Relaxed structures from a DFT study of Sn on As's site in GaAs (F-43m)

They can include metastable forms and reference structures, such as a clean host or a free molecule. Learned potentials proposed many of the starting structures, and made any amorphous part.

A periodic cell (As127Ga128Sn, net moment 1 μB), relaxed in HSE06:
256
Lattice="-11.3671 11.3671 11.3671 11.3671 -11.3671 11.3671 11.3671 11.3671 -11.3671" pbc="T T T"
Ga 11.369 8.526 -8.527
Ga 8.526 11.369 -8.526
As 7.127 7.127 -7.107
As 12.787 7.104 -7.105
As 9.954 9.955 -7.107
As 7.104 12.789 -7.105
Ga 5.718 5.718 -5.681
Ga 17.047 5.682 -5.682
Ga 8.539 8.539 -5.684
Ga 14.208 8.524 -5.685
Ga 5.684 11.368 -5.684
As 7.109 4.267 -4.259
As 18.466 4.264 -4.259
As 4.269 7.111 -4.256
As 9.947 7.105 -4.265
As 15.628 7.102 -4.265
As 7.106 9.949 -4.264
Ga 14.208 5.669 -2.856
Ga 5.696 2.844 -2.829
Ga 17.046 2.84 -2.838
Ga 2.844 5.718 -2.807
Ga 8.529 5.685 -2.84
Ga 5.686 8.531 -2.839
Ga 11.368 8.522 -2.846
Ga 2.841 11.368 -2.841
Ga 8.527 11.366 -2.845
Ga 5.678 14.211 -2.847
As 1.419 1.422 -1.421
As 7.113 1.419 -1.411
As 12.787 1.421 -1.421
As 18.448 1.423 -1.398
As 4.266 4.267 -1.416
As 9.947 4.26 -1.42
As 15.627 4.261 -1.422
As 1.418 7.127 -1.398
As 7.105 7.105 -1.42
As 12.785 7.081 -1.444
As 4.261 9.949 -1.419
As 9.944 9.943 -1.426
As 1.42 12.789 -1.421
As 7.095 12.782 -1.43
As 4.262 15.63 -1.422
As 1.422 18.462 -1.412
Ga 11.366 0.001 0
Ga 17.036 0 0.014
Ga 2.843 2.843 -0.002
Ga 8.531 2.842 0.006
Ga 14.206 2.842 0.001
Ga -0.001 5.684 0.002
Ga 5.685 5.685 0.004
Ga 11.366 5.681 -0.001
Ga 17.052 5.679 -0.001
Ga 2.841 8.539 0.014
Ga 8.526 8.523 0.001
Ga 14.211 8.49 -0.035
Ga -0.001 11.369 0.001
Ga 5.68 11.366 0.002
Ga 11.38 11.351 -0.01
Ga 2.84 14.209 0
Ga 8.508 14.21 -0.017
Ga -0.001 17.045 0.005
As 1.421 -1.421 1.419
As 7.103 -1.421 1.42
As 12.787 -1.42 1.422
As 18.47 -1.419 1.422
As -1.421 1.421 1.42
As 4.262 1.42 1.419
As 9.95 1.42 1.425
As 15.621 1.423 1.43
As 1.42 4.262 1.42
As 7.105 4.26 1.422
As 12.788 4.264 1.422
As -1.42 7.103 1.423
As 4.26 7.105 1.422
As 9.945 7.102 1.42
As 7.099 9.943 1.419
As 12.797 9.897 1.375
As 1.418 9.955 1.43
As -1.422 12.788 1.422
As 4.261 12.789 1.422
As 9.927 12.765 1.403
As 1.421 15.626 1.425
As 7.105 15.627 1.423
As -1.419 18.471 1.422
Ga 5.678 -2.837 2.839
Ga 11.369 -2.839 2.844
Ga 17.054 -2.838 2.843
Ga 2.841 0 2.839
Ga 8.525 0.001 2.841
Ga 14.206 0 2.846
Ga 0.002 2.84 2.839
Ga 5.682 2.84 2.84
Ga 11.369 2.844 2.844
Ga 17.049 2.843 2.844
Ga -2.837 5.678 2.842
Ga 2.839 5.682 2.841
Ga 8.524 5.681 2.841
Ga 14.21 5.686 2.84
Ga -0.002 8.526 2.844
Ga 5.679 8.522 2.843
Ga 11.366 8.525 2.841
Ga 2.841 11.37 2.846
Ga -0.003 14.207 2.844
Ga 5.681 14.206 2.844
Ga -2.84 17.052 2.841
Ga 2.84 17.05 2.842
Ga 8.515 11.351 2.855
As 7.095 -4.254 4.268
As 12.791 -4.258 4.266
As 4.26 -1.419 4.263
As 9.946 -1.42 4.262
As 15.63 -1.42 4.263
As 1.421 1.42 4.261
As 7.104 1.421 4.262
As 12.788 1.422 4.264
As -1.417 4.259 4.263
As 4.254 4.254 4.26
As 9.946 4.264 4.263
As 15.629 4.264 4.263
As -4.254 7.095 4.264
As 1.419 7.104 4.263
As 7.081 7.081 4.26
As 12.786 7.104 4.261
As -1.423 9.946 4.263
As 4.261 9.946 4.263
As 9.9 9.897 4.272
As -4.263 12.789 4.262
As 1.419 12.787 4.264
As 7.099 12.785 4.266
As -1.422 15.629 4.263
As 4.261 15.629 4.262
Ga 11.38 -5.673 5.699
Ga 8.527 -2.839 5.685
Ga 14.214 -2.84 5.689
Ga 0.004 0.003 5.683
Ga 5.684 0.001 5.682
Ga 11.371 0 5.681
Ga -2.842 2.842 5.683
Ga 2.838 2.837 5.683
Ga 8.526 2.842 5.681
Ga 14.208 2.845 5.683
Ga -0.001 5.683 5.683
Ga 5.669 5.669 5.683
Ga 11.365 5.686 5.685
Ga -2.846 8.527 5.684
Ga 2.84 8.524 5.683
Ga 8.49 8.49 5.686
Ga 11.256 11.323 5.728
Ga -0.004 11.367 5.683
Ga 5.681 11.361 5.689
Ga -2.845 14.21 5.685
Ga 2.841 14.204 5.681
Ga 8.515 14.195 5.699
Ga -0.001 17.049 5.681
As 9.944 -4.258 7.108
As 1.421 -1.422 7.103
As 7.106 -1.42 7.102
As 12.788 -1.42 7.105
As -1.421 1.421 7.104
As 4.263 1.42 7.103
As 9.954 1.423 7.096
As 15.627 1.42 7.102
As -4.264 4.263 7.104
As 1.42 4.262 7.104
As 7.103 4.261 7.102
As 12.788 4.264 7.104
As -1.422 7.105 7.104
As 4.26 7.102 7.103
As 9.941 7.099 7.108
As 1.421 9.948 7.102
As 7.098 9.939 7.111
As 12.769 9.935 7.116
As -4.27 9.951 7.1
As -7.093 12.806 7.116
As -1.423 12.787 7.104
As 4.261 12.787 7.105
As 1.418 15.621 7.096
As 12.797 -7.059 7.153
As 9.9 12.778 7.153
Ga 11.366 -8.525 8.525
Ga 8.525 -5.684 8.527
Ga 5.686 -2.845 8.52
Ga 11.368 -2.838 8.529
Ga 2.847 -0.006 8.523
Ga 8.539 0 8.511
Ga 0.002 2.839 8.523
Ga 5.687 2.84 8.521
Ga 11.369 2.843 8.525
Ga -2.844 5.685 8.524
Ga 2.842 5.682 8.522
Ga 8.523 5.679 8.527
Ga 14.208 5.687 8.523
Ga -5.688 8.529 8.521
Ga -0.003 8.53 8.52
Ga 5.677 8.522 8.528
Ga 11.364 8.512 8.538
Ga -2.846 11.367 8.523
Ga 2.84 11.368 8.526
Ga -0.002 14.207 8.525
Ga 8.49 11.365 8.56
As 9.945 -7.104 9.949
As 7.105 -4.264 9.946
As 4.269 -1.428 9.94
As 9.947 -1.419 9.946
As 1.424 1.418 9.942
As 7.127 1.423 9.923
As -1.419 4.26 9.947
As 4.266 4.264 9.941
As 9.948 4.261 9.947
As -4.264 7.105 9.945
As 1.426 7.113 9.938
As 7.103 7.103 9.947
As -1.422 9.946 9.945
As 4.26 9.947 9.948
As -7.11 9.951 9.939
As 9.941 9.942 9.951
Ga 5.718 -0.003 11.333
Ga 8.524 -8.525 11.369
Ga 8.529 -2.844 11.366
Ga 2.857 2.828 11.357
Ga 8.527 2.842 11.366
Ga -5.686 5.685 11.365
Ga -0.002 5.7 11.351
Ga 5.685 5.683 11.368
Ga -8.526 8.527 11.363
Ga -2.844 8.527 11.365
Ga 2.842 8.528 11.369
Ga 8.524 8.523 11.371
Ga -5.686 11.367 11.363
Ga 11.365 11.366 11.365
As 4.311 1.411 12.742
As 7.105 -7.106 12.79
As 4.266 -4.268 12.783
As 7.109 -1.425 12.783
As 1.443 4.28 12.77
As 7.106 4.263 12.788
As -7.105 7.105 12.787
As -1.419 7.104 12.79
As 4.266 7.109 12.786
Ga 2.885 -0.044 14.099
Ga -0.105 2.945 14.105
Ga 5.696 -2.855 14.206
Ga 8.522 -0.001 14.207
Ga 5.682 2.842 14.208
Ga -2.859 5.7 14.208
Ga 2.857 5.694 14.222
As 4.274 -1.433 15.611
As 4.311 4.308 15.64
Sn 1.45 1.39 15.66
As -1.44 4.281 15.653
Ga 2.833 -2.828 17.042
Ga 5.669 0.009 17.042
Ga 5.681 -5.68 17.051
Ga 2.885 2.952 17.095
As 4.258 -4.256 18.467
Ga 2.833 0.009 19.879

A periodic cell (As127Ga128Sn, charge -1), relaxed in HSE06:
256
Lattice="-11.3671 11.3671 11.3671 11.3671 -11.3671 11.3671 11.3671 11.3671 -11.3671" pbc="T T T"
Ga 11.369 8.526 -8.527
Ga 8.526 11.369 -8.527
As 7.123 7.124 -7.106
As 12.787 7.104 -7.104
As 9.953 9.954 -7.106
As 7.104 12.788 -7.104
Ga 5.705 5.706 -5.69
Ga 8.536 8.536 -5.685
As 7.105 4.267 -4.259
As 4.266 7.106 -4.259
As 9.947 7.106 -4.264
As 15.628 7.103 -4.263
As 7.105 9.947 -4.264
As 7.102 15.628 -4.263
Ga 14.206 5.673 -2.852
Ga 5.672 14.207 -2.852
Ga 5.706 2.835 -2.819
Ga 17.051 2.844 -2.841
Ga 2.834 5.706 -2.819
Ga 8.526 5.683 -2.842
Ga 5.683 8.526 -2.842
Ga 11.364 8.525 -2.841
Ga 8.524 11.365 -2.841
Ga 2.844 17.051 -2.841
As 7.123 1.419 -1.402
As 12.788 1.421 -1.421
As 18.452 1.423 -1.402
As 4.266 4.266 -1.42
As 9.947 4.261 -1.419
As 15.628 4.262 -1.422
As 1.418 7.123 -1.402
As 7.104 7.105 -1.42
As 12.785 7.086 -1.44
As 4.261 9.947 -1.419
As 9.947 9.947 -1.419
As 1.42 12.788 -1.421
As 7.085 12.786 -1.439
As 4.261 15.628 -1.422
As 1.423 18.453 -1.402
Ga 5.684 -0.002 0
Ga 11.368 -0.002 0.001
Ga 17.039 0.002 0.011
Ga 2.842 2.842 -0.007
Ga 8.536 2.84 0.011
Ga 14.207 2.844 0.001
Ga 5.683 5.683 0.001
Ga 11.365 5.684 0
Ga 2.839 8.536 0.011
Ga 8.525 8.526 0.001
Ga 14.202 8.503 -0.022
Ga -0.002 11.369 0.001
Ga 5.684 11.365 0
Ga 2.843 14.207 0.001
Ga 8.503 14.201 -0.022
Ga 0.001 17.04 0.011
As 1.42 -1.42 1.418
As 7.103 -1.42 1.422
As 12.787 -1.424 1.422
As 18.47 -1.419 1.422
As -1.42 1.421 1.418
As 4.261 1.421 1.418
As 9.953 1.419 1.429
As 15.621 1.423 1.429
As 1.421 4.262 1.418
As 7.105 4.261 1.422
As 12.788 4.265 1.422
As -1.42 7.103 1.422
As 4.261 7.106 1.422
As 9.947 7.106 1.422
As 7.105 9.947 1.423
As 12.802 9.915 1.389
As 1.419 9.954 1.429
As -1.424 12.788 1.422
As 4.265 12.788 1.422
As 9.915 12.802 1.39
As 1.422 15.622 1.429
As -1.42 18.47 1.422
Ga 5.672 -2.831 2.844
Ga 2.838 0.003 2.839
Ga 8.526 -0.002 2.844
Ga 14.205 -0.002 2.845
Ga 0.003 2.839 2.839
Ga 5.682 2.84 2.84
Ga 11.37 2.844 2.845
Ga 17.049 2.844 2.844
Ga -2.831 5.672 2.844
Ga 2.839 5.683 2.84
Ga 8.525 5.684 2.84
Ga 14.209 5.69 2.841
Ga -0.002 8.526 2.844
Ga 5.684 8.525 2.84
Ga 11.368 8.537 2.842
Ga 2.844 11.37 2.845
Ga 8.537 11.367 2.843
Ga -0.003 14.206 2.845
Ga 5.69 14.209 2.842
Ga 2.843 17.05 2.844
As 7.085 -4.244 4.265
As 4.254 -1.413 4.265
As 9.947 -1.424 4.263
As 15.628 -1.423 4.263
As 1.42 1.421 4.263
As 7.104 1.421 4.263
As 12.787 1.421 4.263
As -1.414 4.255 4.265
As 4.254 4.255 4.261
As 9.947 4.266 4.263
As 15.628 4.265 4.263
As -4.244 7.085 4.265
As 1.42 7.104 4.263
As 7.085 7.085 4.261
As 12.788 7.109 4.263
As -1.424 9.947 4.263
As 4.265 9.947 4.263
As 9.915 9.915 4.277
As 1.421 12.788 4.263
As 7.109 12.788 4.263
As -1.424 15.629 4.263
As 4.265 15.629 4.263
Ga 5.684 -5.683 5.686
Ga 2.839 -2.841 5.686
Ga 8.524 -2.843 5.686
Ga 14.208 -2.849 5.684
Ga 0.003 0.003 5.686
Ga 5.682 0.002 5.686
Ga 11.37 -0.003 5.68
Ga 17.049 -0.002 5.682
Ga -2.841 2.84 5.686
Ga 2.838 2.839 5.686
Ga 8.526 2.844 5.682
Ga 14.205 2.844 5.681
Ga -5.683 5.684 5.686
Ga 0.001 5.682 5.686
Ga 5.672 5.673 5.682
Ga 11.367 5.69 5.684
Ga -2.843 8.525 5.686
Ga 2.843 8.526 5.682
Ga 8.503 8.503 5.677
Ga 11.319 11.321 5.73
Ga -0.003 11.37 5.68
Ga 5.69 11.367 5.684
Ga -2.849 14.209 5.684
Ga 2.844 14.206 5.681
Ga -0.002 17.05 5.682
As 7.105 -7.106 7.104
As 12.801 -7.073 7.136
As 9.947 -4.264 7.103
As 1.42 -1.42 7.107
As 7.105 -1.42 7.103
As 12.788 -1.424 7.104
As -1.421 1.421 7.108
As 4.261 1.421 7.107
As 9.954 1.423 7.097
As 15.621 1.419 7.097
As 1.42 4.261 7.107
As 7.103 4.262 7.103
As 12.787 4.266 7.104
As -1.42 7.106 7.104
As 4.261 7.103 7.103
As 9.943 7.103 7.108
As -4.264 9.948 7.103
As 7.103 9.942 7.108
As 12.774 9.916 7.135
As 1.422 9.954 7.097
As -7.074 12.802 7.136
As -1.424 12.788 7.104
As 4.265 12.788 7.104
As 9.914 12.774 7.136
As 1.419 15.622 7.097
Ga 8.525 -5.684 8.525
Ga 5.683 -2.841 8.525
Ga 11.365 -2.842 8.526
Ga 2.841 0 8.532
Ga 8.536 0.002 8.514
Ga 14.206 -0.002 8.525
Ga -0.001 2.842 8.532
Ga 5.684 2.844 8.526
Ga 11.369 2.844 8.524
Ga -2.842 5.683 8.525
Ga 2.843 5.684 8.526
Ga 8.526 5.683 8.525
Ga -5.684 8.526 8.525
Ga 0.001 8.536 8.515
Ga 5.682 8.526 8.525
Ga 11.374 8.503 8.548
Ga -2.843 11.365 8.526
Ga 2.843 11.369 8.525
Ga 8.502 11.374 8.548
Ga -0.002 14.207 8.525
As 9.947 -7.106 9.945
As 7.104 -4.263 9.946
As 4.266 -1.424 9.945
As 9.947 -1.42 9.945
As 7.123 1.423 9.927
As -1.425 4.266 9.945
As 4.261 4.262 9.947
As 9.947 4.262 9.947
As -4.264 7.105 9.946
As 1.422 7.123 9.927
As 7.104 7.104 9.947
As -7.106 9.947 9.945
As -1.42 9.947 9.945
As 4.261 9.947 9.948
As 9.942 9.943 9.947
As 1.42 1.421 9.951
Ga 5.706 0.007 11.345
Ga 0.006 5.706 11.345
Ga 8.525 -8.523 11.367
Ga 5.683 -5.684 11.368
Ga 11.365 -5.683 11.367
Ga 8.526 -2.841 11.367
Ga 0 0.001 11.379
Ga 2.841 2.841 11.379
Ga 8.524 2.844 11.366
Ga -5.685 5.683 11.368
Ga 5.683 5.683 11.367
Ga -8.524 8.525 11.367
Ga -2.842 8.526 11.368
Ga 2.843 8.525 11.367
Ga 8.526 8.526 11.368
As 7.105 -7.106 12.789
As 4.266 -4.264 12.784
As 7.106 -1.424 12.784
As 4.294 1.407 12.757
As -4.264 4.266 12.785
As 1.407 4.294 12.757
As 7.103 4.262 12.789
As -7.106 7.106 12.789
As -1.425 7.105 12.785
As 4.261 7.103 12.789
Ga 5.706 -2.864 14.216
Ga 2.888 -0.047 14.162
Ga 8.518 0 14.208
Ga 5.672 2.841 14.209
Ga -0.047 2.889 14.162
Ga -2.865 5.706 14.216
Ga 2.841 5.672 14.21
Ga 8.524 5.684 14.207
Ga -0.001 8.519 14.209
Ga 5.683 8.525 14.207
As 4.294 -1.452 15.616
Sn 1.42 1.421 15.629
As 7.1 1.421 15.63
As -1.452 4.294 15.616
As 4.294 4.294 15.644
As 1.42 7.1 15.63
Ga 2.841 -2.83 17.05
Ga 5.672 0.001 17.05
Ga -2.83 2.841 17.05
Ga 2.888 2.889 17.097
Ga 0 5.672 17.05
As 4.261 -4.262 18.47
Ga 2.841 0.001 19.881
Ga 0 2.841 19.881
As 1.42 1.421 21.309
Ga -0.001 0 22.727

A periodic cell (As127Ga128Sn, net moment 1 μB), relaxed in DD-r2SCAN (8.6% exact exchange):
256
Lattice="-11.3151 11.3151 11.3151 11.3151 -11.3151 11.3151 11.3151 11.3151 -11.3151" pbc="T T T"
Ga 11.316 8.487 -8.487
Ga 8.487 11.317 -8.487
As 7.094 7.095 -7.074
As 12.729 7.072 -7.072
As 9.909 9.909 -7.074
As 7.072 12.73 -7.072
Ga 5.691 5.692 -5.656
Ga 16.969 5.656 -5.656
Ga 8.5 8.5 -5.658
Ga 14.143 8.485 -5.658
Ga 5.658 11.316 -5.658
As 7.076 4.248 -4.239
As 18.382 4.245 -4.239
As 4.249 7.078 -4.236
As 9.901 7.072 -4.245
As 15.556 7.07 -4.245
As 7.073 9.903 -4.244
Ga 5.67 2.832 -2.815
Ga 16.968 2.828 -2.825
Ga 14.143 5.643 -2.842
Ga 2.83 5.692 -2.794
Ga 8.49 5.659 -2.826
Ga 5.66 8.492 -2.826
Ga 11.316 8.483 -2.832
Ga 2.827 11.316 -2.827
Ga 8.488 11.314 -2.832
Ga 5.652 14.146 -2.834
As 1.413 1.415 -1.414
As 7.081 1.413 -1.404
As 12.728 1.414 -1.414
As 18.364 1.417 -1.391
As 4.246 4.248 -1.409
As 9.901 4.241 -1.413
As 15.555 4.242 -1.415
As 12.726 7.049 -1.437
As 1.411 7.095 -1.391
As 7.072 7.072 -1.413
As 4.241 9.903 -1.412
As 9.899 9.897 -1.419
As 1.414 12.73 -1.414
As 7.062 12.724 -1.423
As 4.242 15.559 -1.415
As 1.415 18.377 -1.404
Ga 11.315 0.001 0.001
Ga 16.958 0.001 0.015
Ga 2.829 2.83 -0.002
Ga 8.492 2.829 0.006
Ga 14.141 2.829 0.001
Ga -0.001 5.659 0.002
Ga 5.659 5.659 0.004
Ga 11.314 5.655 -0.001
Ga 16.974 5.654 -0.001
Ga 2.828 8.5 0.015
Ga 8.486 8.484 0.001
Ga 14.145 8.452 -0.034
Ga -0.001 11.317 0.001
Ga 5.654 11.314 0.002
Ga 11.327 11.3 -0.008
Ga 2.827 14.144 0.001
Ga 8.469 14.145 -0.017
Ga -0.001 16.967 0.006
As 1.415 -1.414 1.413
As 7.071 -1.414 1.414
As 12.728 -1.414 1.415
As 18.386 -1.412 1.416
As -1.414 1.414 1.413
As 4.243 1.414 1.413
As 9.904 1.414 1.419
As 15.549 1.417 1.423
As 1.414 4.242 1.413
As 7.072 4.241 1.416
As 12.729 4.244 1.415
As -1.414 7.071 1.417
As 4.24 7.073 1.416
As 9.9 7.07 1.414
As 1.411 9.909 1.423
As 7.067 9.897 1.413
As 12.739 9.853 1.37
As -1.416 12.729 1.416
As 4.242 12.73 1.415
As 9.882 12.71 1.396
As 1.414 15.554 1.419
As 7.072 15.556 1.417
As -1.413 18.386 1.416
Ga 5.652 -2.823 2.827
Ga 11.317 -2.827 2.832
Ga 16.976 -2.825 2.83
Ga 2.828 0 2.826
Ga 8.486 0.001 2.829
Ga 14.141 0 2.834
Ga 0.002 2.827 2.827
Ga 5.656 2.827 2.828
Ga 11.317 2.831 2.831
Ga 16.971 2.83 2.831
Ga -2.823 5.652 2.829
Ga 2.826 5.656 2.828
Ga 8.485 5.655 2.828
Ga 14.144 5.66 2.828
Ga -0.002 8.487 2.831
Ga 5.653 8.483 2.83
Ga 11.314 8.488 2.829
Ga 2.828 11.318 2.834
Ga 8.477 11.3 2.841
Ga -0.003 14.142 2.831
Ga 5.655 14.141 2.832
Ga -2.827 16.973 2.828
Ga 2.827 16.972 2.829
As 7.062 -4.234 4.249
As 12.732 -4.24 4.247
As 4.24 -1.412 4.244
As 9.901 -1.414 4.243
As 15.558 -1.414 4.244
As 1.415 1.413 4.242
As 7.072 1.414 4.243
As 12.73 1.416 4.244
As -1.411 4.239 4.244
As 4.234 4.234 4.241
As 9.901 4.244 4.244
As 15.558 4.245 4.244
As 7.049 7.049 4.241
As -4.234 7.062 4.245
As 1.413 7.072 4.243
As 12.728 7.072 4.242
As -1.417 9.901 4.244
As 4.242 9.9 4.244
As -4.244 12.731 4.242
As 1.412 12.728 4.244
As 7.068 12.726 4.247
As -1.416 15.557 4.244
As 4.242 15.557 4.243
As 9.855 9.853 4.254
Ga 11.327 -5.649 5.672
Ga 8.488 -2.826 5.659
Ga 14.149 -2.827 5.663
Ga 0.004 0.003 5.657
Ga 5.658 0.001 5.657
Ga 11.319 0 5.655
Ga -2.829 2.829 5.657
Ga 2.825 2.824 5.657
Ga 8.487 2.829 5.656
Ga 14.143 2.832 5.658
Ga 5.643 5.643 5.657
Ga 0 5.657 5.657
Ga 11.313 5.66 5.659
Ga -2.833 8.488 5.658
Ga 2.827 8.485 5.657
Ga 8.452 8.452 5.659
Ga -0.003 11.315 5.658
Ga 5.655 11.31 5.663
Ga 11.209 11.272 5.701
Ga -2.832 14.145 5.659
Ga 2.828 14.139 5.655
Ga 8.477 14.132 5.672
Ga -0.001 16.971 5.656
As 12.739 -7.027 7.12
As 9.899 -4.239 7.076
As 1.415 -1.415 7.072
As 7.073 -1.413 7.07
As 12.73 -1.414 7.073
As -1.414 1.415 7.072
As 4.243 1.414 7.072
As 9.909 1.417 7.064
As 15.555 1.414 7.07
As -4.244 4.243 7.072
As 1.413 4.242 7.072
As 7.071 4.242 7.07
As 12.73 4.245 7.072
As -1.415 7.073 7.072
As 4.24 7.07 7.071
As 9.895 7.067 7.076
As -4.25 9.905 7.068
As 1.415 9.903 7.07
As 7.065 9.894 7.079
As 12.711 9.888 7.085
As -7.059 12.747 7.085
As -1.417 12.729 7.072
As 4.242 12.729 7.073
As 9.855 12.719 7.12
As 1.411 15.549 7.064
Ga 11.314 -8.486 8.485
Ga 8.486 -5.658 8.488
Ga 5.66 -2.832 8.481
Ga 11.316 -2.825 8.49
Ga 2.834 -0.006 8.485
Ga 8.5 0.001 8.473
Ga 0.002 2.826 8.485
Ga 5.661 2.828 8.483
Ga 11.317 2.83 8.486
Ga -2.831 5.659 8.484
Ga 2.829 5.656 8.483
Ga 8.484 5.654 8.489
Ga 14.143 5.661 8.484
Ga -5.662 8.49 8.482
Ga -0.003 8.492 8.481
Ga 5.652 8.483 8.489
Ga 11.312 8.473 8.5
Ga -2.833 11.315 8.484
Ga 2.827 11.316 8.488
Ga 8.452 11.313 8.52
Ga -0.002 14.142 8.486
As 9.9 -7.072 9.903
As 7.072 -4.244 9.9
As 4.249 -1.421 9.895
As 9.901 -1.412 9.9
As 1.417 1.411 9.897
As 7.094 1.417 9.878
As -1.413 4.241 9.901
As 4.246 4.245 9.897
As 9.902 4.242 9.902
As -4.245 7.073 9.9
As 1.419 7.081 9.892
As 7.071 7.071 9.902
As -7.077 9.905 9.894
As -1.415 9.901 9.9
As 4.24 9.902 9.903
As 9.895 9.897 9.906
Ga 8.485 -8.486 11.317
Ga 8.49 -2.831 11.314
Ga 5.691 -0.002 11.281
Ga 2.843 2.817 11.307
Ga 8.488 2.829 11.314
Ga -5.66 5.659 11.314
Ga -0.002 5.675 11.298
Ga 5.659 5.657 11.316
Ga -8.487 8.488 11.312
Ga -2.831 8.488 11.314
Ga 2.83 8.489 11.317
Ga 8.484 8.484 11.319
Ga -5.66 11.315 11.312
Ga 11.313 11.314 11.313
As 7.072 -7.073 12.732
As 4.246 -4.248 12.725
As 7.076 -1.418 12.725
As 4.29 1.404 12.685
As 7.073 4.243 12.73
As 1.434 4.261 12.711
As -7.073 7.073 12.729
As -1.413 7.071 12.732
As 4.246 7.076 12.728
Ga 2.871 -0.043 14.039
Ga -0.098 2.926 14.047
Ga 5.67 -2.842 14.141
Ga 8.483 -0.001 14.143
Ga 5.655 2.829 14.144
Ga -2.846 5.675 14.143
Ga 2.843 5.666 14.156
As 4.256 -1.428 15.541
Sn 1.439 1.389 15.583
As -1.433 4.261 15.578
As 4.29 4.288 15.569
Ga 5.655 -5.654 16.973
Ga 2.82 -2.815 16.964
Ga 5.643 0.008 16.964
Ga 2.871 2.934 17.016
As 4.238 -4.237 18.383
Ga 2.82 0.008 19.788
